Relaxed point defects in As2NaCu5S8 (Pm)

Each is one defect in a periodic cell, named by the atoms that it adds and removes. Nearby atoms may have rearranged, and its site needn't be the most stable one. Unless it was free, the lattice is the bulk crystal's, which may come from another functional.

Cu in place of one As atom (As7Cu21Na4S32, charge -5, atomic moments summing to 1 μB), loosely relaxed in r2SCAN:
64
Lattice="-6.4313 -7.685 6.1787 6.4313 -7.685 -6.1787 6.4331 -7.685 6.2029" pbc="T T T"
S 4.951 -7.682 -3.909
Cu 4.309 -9.706 -3.015
Cu 4.309 -5.658 -3.015
S 4.332 -13.519 -0.859
S 10.801 -13.201 -0.822
S 1.196 -11.554 -0.811
S 7.525 -11.576 -0.847
S 4.233 -9.761 -0.769
S 4.233 -5.601 -0.769
S 1.196 -3.809 -0.811
S 0.992 -7.681 -0.631
Cu 8.674 -13.396 -0.076
Cu 5.356 -11.623 -0.134
As 5.321 -7.682 -0.061
Cu 5.326 -15.367 0.038
Cu 2.23 -13.398 -0.036
Cu 2.069 -9.613 -0.017
Cu 2.069 -5.749 -0.016
S -1.542 -7.683 2.062
S 8.669 -17.543 2.249
S 4.656 -15.367 2.246
S 8.669 -13.192 2.249
S 5.478 -11.541 2.203
S 4.979 -7.682 2.185
S 2.305 -17.633 2.26
S 2.305 -13.101 2.261
S -0.981 -11.512 2.272
S 2.149 -9.653 2.291
S 2.15 -5.71 2.291
S -0.981 -3.853 2.272
Na 7.211 -15.366 2.772
Na 1.128 -15.368 2.912
As 1.121 -11.446 3.041
As 1.121 -3.917 3.042
As 7.552 -11.501 3.057
Cu -2.103 -9.673 3.094
Cu 4.355 -9.709 3.082
Cu -2.103 -5.692 3.094
Cu 4.355 -5.655 3.082
Cu 4.414 -17.378 3.181
Cu 4.414 -13.356 3.182
Na 0.706 -7.68 3.463
S 1.094 -11.473 5.331
S -2.099 -9.53 5.32
S 4.329 -17.512 5.425
S 4.329 -13.222 5.425
S 4.369 -9.847 5.357
S 1.161 -15.367 5.628
S -5.391 -7.681 5.902
As 5.171 -15.367 6.036
Cu -1.075 -11.425 6.044
S 1.157 -7.682 6.018
Cu 2.138 -17.392 6.116
Cu 2.138 -13.342 6.115
Cu 2.243 -9.653 6.103
Cu -4.201 -9.649 6.142
Cu 5.558 -19.205 6.225
Cu 5.558 -11.528 6.225
As 5.169 -7.681 6.179
S 2.19 -17.459 8.409
S 2.19 -13.276 8.409
S -0.953 -11.508 8.382
As 1.12 -11.549 9.237
Na 0.969 -15.367 9.459

Cu in place of one As atom (As7Cu21Na4S32, charge -1, atomic moments summing to 0.8 μB), loosely relaxed in r2SCAN:
64
Lattice="-6.4313 -7.685 6.1787 6.4313 -7.685 -6.1787 6.4331 -7.685 6.2029" pbc="T T T"
S 4.925 -7.682 -3.948
Cu 4.371 -9.69 -3.027
Cu 4.371 -5.674 -3.027
S 7.526 -11.59 -0.865
S 4.317 -13.468 -0.829
S 10.785 -13.307 -0.824
S 1.133 -11.517 -0.847
S 4.287 -9.604 -0.768
S 4.287 -5.76 -0.768
S 1.133 -3.846 -0.847
S 0.959 -7.682 -0.609
Cu 8.663 -13.432 -0.065
Cu 2.211 -13.349 -0.091
Cu 5.366 -11.583 -0.115
Cu 2.095 -9.61 -0.054
Cu 2.095 -5.753 -0.054
Cu 5.285 -15.366 0.033
As 11.698 -15.367 0.036
As 5.296 -7.682 0.034
S 2.293 -17.625 2.246
S 4.676 -15.367 2.227
S 2.293 -13.108 2.246
S 5.493 -11.545 2.232
S -1.555 -7.682 2.154
S 4.973 -7.682 2.222
S 8.704 -17.536 2.283
S 8.704 -13.198 2.284
S -0.96 -11.507 2.267
S 2.175 -9.664 2.273
S 2.175 -5.7 2.273
S -0.959 -3.858 2.267
Na 7.227 -15.367 2.809
Na 1.095 -15.367 2.872
As 7.58 -11.5 3.042
As 1.142 -11.439 3.026
As 1.142 -3.924 3.026
Cu 4.406 -17.364 3.148
Cu 4.406 -13.37 3.148
Cu -2.106 -9.686 3.132
Cu 4.352 -9.721 3.089
Cu -2.106 -5.678 3.132
Cu 4.352 -5.643 3.09
Na 0.773 -7.681 3.463
S 1.095 -11.458 5.314
S -2.114 -9.581 5.349
S 4.299 -17.361 5.406
S 4.299 -13.373 5.406
S 4.354 -9.741 5.354
S 1.02 -15.367 5.622
S -5.321 -7.682 5.909
Cu 2.118 -17.367 6.08
Cu 2.118 -13.367 6.08
Cu -1.065 -11.465 6.063
Cu -4.22 -9.699 6.088
Cu 2.232 -9.616 6.114
S 1.085 -7.681 6.062
Cu 5.455 -19.179 6.187
As 5.231 -15.367 6.168
Cu 5.455 -11.554 6.187
S 2.203 -17.464 8.396
S 2.203 -13.27 8.396
S -0.939 -11.504 8.411
As 1.149 -11.548 9.221
Na 1.006 -15.367 9.465

Cu in place of one As atom (As7Cu21Na4S32, charge -3, atomic moments summing to 0.9 μB), loosely relaxed in r2SCAN:
64
Lattice="-6.4313 -7.685 6.1787 6.4313 -7.685 -6.1787 6.4331 -7.685 6.2029" pbc="T T T"
S 4.932 -7.682 -3.977
Cu 4.352 -9.678 -3.022
Cu 4.352 -5.687 -3.022
S 4.335 -13.469 -0.857
S 10.776 -13.206 -0.821
S 7.512 -11.566 -0.848
S 1.166 -11.525 -0.823
S 4.29 -9.604 -0.763
S 4.289 -5.759 -0.763
S 1.166 -3.838 -0.824
S 0.96 -7.681 -0.623
Cu 2.231 -13.358 -0.053
Cu 8.643 -13.401 -0.076
Cu 5.354 -11.59 -0.114
Cu 2.091 -9.604 -0.042
As 5.302 -7.682 0.017
Cu 2.091 -5.759 -0.043
Cu 5.269 -15.366 0.056
S -1.536 -7.682 2.108
S 5.494 -11.544 2.228
S 4.99 -7.681 2.222
S 2.308 -17.631 2.254
S 8.699 -17.542 2.272
S 4.681 -15.367 2.26
S 8.699 -13.193 2.273
S 2.308 -13.103 2.255
S -0.965 -11.519 2.286
S 2.16 -9.653 2.274
S 2.161 -5.711 2.274
S -0.964 -3.845 2.286
Na 1.096 -15.368 2.83
Na 7.234 -15.368 2.788
As 7.578 -11.493 3.043
As 1.138 -11.442 3.037
As 1.139 -3.921 3.037
Cu -2.117 -9.68 3.096
Cu 4.346 -9.726 3.087
Cu -2.117 -5.685 3.096
Cu 4.346 -5.637 3.088
Cu 4.403 -17.375 3.173
Cu 4.403 -13.36 3.173
Na 0.734 -7.68 3.473
S 1.082 -11.482 5.331
S -2.096 -9.579 5.322
S 4.31 -17.461 5.429
S 4.31 -13.272 5.428
S 4.346 -9.843 5.357
S 1.044 -15.367 5.603
S -5.332 -7.681 5.915
Cu 2.123 -17.358 6.078
As 5.177 -15.366 6.094
Cu 2.123 -13.376 6.078
Cu -1.077 -11.458 6.064
Cu -4.201 -9.69 6.125
Cu 2.212 -9.647 6.102
S 1.1 -7.682 6.05
As 5.2 -7.682 6.142
Cu 5.519 -19.19 6.227
Cu 5.519 -11.543 6.227
S 2.196 -17.449 8.383
S 2.195 -13.285 8.383
S -0.938 -11.505 8.405
As 1.146 -11.556 9.222
Na 1.022 -15.368 9.489

As in place of one S atom (As9Cu20Na4S31, charge -1), loosely relaxed in r2SCAN:
64
Lattice="-6.4313 -7.685 6.1787 6.4313 -7.685 -6.1787 6.4331 -7.685 6.2029" pbc="T T T"
S 4.912 -7.7 -3.99
Cu 4.354 -9.731 -3.091
Cu 4.372 -5.69 -3.054
S 1.109 -11.543 -0.89
S 7.585 -11.509 -0.866
S 1.135 -3.841 -0.891
S 4.326 -13.474 -0.814
S 10.735 -13.458 -0.773
S 4.286 -9.693 -0.835
S 4.309 -5.782 -0.798
S 1.013 -7.729 -0.338
Cu 2.156 -13.419 -0.119
As 11.711 -15.361 0.029
Cu 8.582 -13.367 -0.018
Cu 5.442 -11.538 -0.047
Cu 2.167 -9.708 -0.042
As 5.256 -7.732 0.024
Cu 2.152 -5.701 -0.049
S 2.253 -17.472 2.246
S 4.899 -15.368 2.186
S 2.229 -13.261 2.178
S 5.489 -11.506 2.235
S -1.56 -7.728 2.205
S 4.848 -7.689 2.201
S -0.934 -3.857 2.248
S 8.645 -17.457 2.257
S 8.668 -13.27 2.274
S -0.942 -11.557 2.255
S 2.263 -9.843 2.261
S 2.263 -5.523 2.254
Cu 4.371 -13.361 3.017
As 1.158 -11.556 3.018
As 7.573 -11.541 3.045
Na 0.955 -7.684 3.006
As 1.156 -3.815 3.036
Cu 4.373 -17.368 3.146
Cu -2.058 -9.752 3.11
Cu -2.039 -5.695 3.109
Na 0.973 -15.357 3.155
Na 7.339 -15.352 3.21
Cu 4.374 -9.702 3.157
Cu 4.369 -5.671 3.156
As 4.212 -13.346 5.325
S 1.105 -11.487 5.308
S 4.324 -17.292 5.412
S -2.097 -9.636 5.363
S 4.321 -9.587 5.412
S -5.417 -7.706 5.691
S 1.017 -7.669 5.689
S 1.033 -15.32 5.811
Cu 2.147 -17.322 6.146
Cu -4.249 -9.677 6.12
Cu 2.148 -9.646 6.128
Cu 5.434 -19.181 6.169
As 5.226 -15.314 6.209
Cu 2.047 -13.342 6.185
Cu -1.006 -11.575 6.181
Cu 5.457 -11.499 6.17
As -1.143 -7.719 6.19
S 2.25 -17.518 8.447
S 2.262 -13.206 8.455
S -0.955 -11.527 8.464
Na 0.936 -15.36 9.197
As 1.145 -11.509 9.23

As in place of one Cu atom (As9Cu19Na4S32, charge +2), relaxed in r2SCAN:
64
Lattice="-6.4313 -7.685 6.1787 6.4313 -7.685 -6.1787 6.4331 -7.685 6.2029" pbc="T T T"
S 4.861 -7.632 -3.991
Cu 4.377 -9.683 -3.109
Cu 4.369 -5.63 -3.034
S 1.174 -11.528 -0.892
S 7.576 -11.527 -0.858
S 4.322 -13.469 -0.843
S 10.741 -13.339 -0.784
S 4.326 -9.584 -0.846
S 4.278 -5.757 -0.79
S 1.085 -3.844 -0.73
S 1.015 -7.731 -0.447
Cu 5.409 -11.527 -0.073
Cu 2.191 -13.362 -0.041
Cu 8.563 -13.392 -0.008
Cu 2.197 -9.696 -0.042
As 5.251 -7.667 0.012
Cu 2.106 -5.725 0.038
As 11.728 -15.178 0.063
S 4.814 -15.382 2.162
S 2.249 -13.25 2.248
S 2.251 -9.806 2.246
S -1.564 -7.738 2.191
S 4.814 -7.67 2.161
S -0.951 -3.844 2.233
S 2.282 -17.474 2.308
S 8.685 -17.485 2.256
S 8.669 -13.25 2.284
S -0.918 -11.527 2.267
S 5.45 -11.526 2.25
S 2.282 -5.582 2.307
As 1.172 -11.527 3.03
As 7.554 -11.527 2.968
Cu 4.432 -17.404 3.132
Na 0.918 -15.353 3.108
Na 7.312 -15.382 3.063
Cu 4.377 -13.334 3.096
Cu -2.063 -9.74 3.147
Cu 4.378 -9.717 3.094
Na 0.925 -7.705 3.114
Cu -2.056 -5.689 3.072
Cu 4.432 -5.648 3.131
As 1.254 -3.843 3.069
S 4.257 -13.776 5.314
S 1.18 -11.525 5.304
S 4.249 -9.27 5.31
S 4.311 -17.397 5.395
S -2.156 -9.611 5.39
S -5.42 -7.64 5.732
S 0.993 -15.36 5.778
S 0.99 -7.691 5.782
As 5.251 -11.53 6.036
Cu -0.963 -11.525 6.123
Cu 5.489 -19.213 6.166
Cu 2.132 -17.344 6.168
As 5.302 -15.562 6.244
Cu 2.162 -13.373 6.161
Cu 2.158 -9.676 6.162
Cu -4.327 -9.646 6.218
As -1.183 -7.699 6.191
S 2.252 -13.257 8.436
S -0.902 -11.526 8.427
S 2.239 -17.491 8.462
Na 0.88 -15.363 9.243
As 1.181 -11.528 9.225
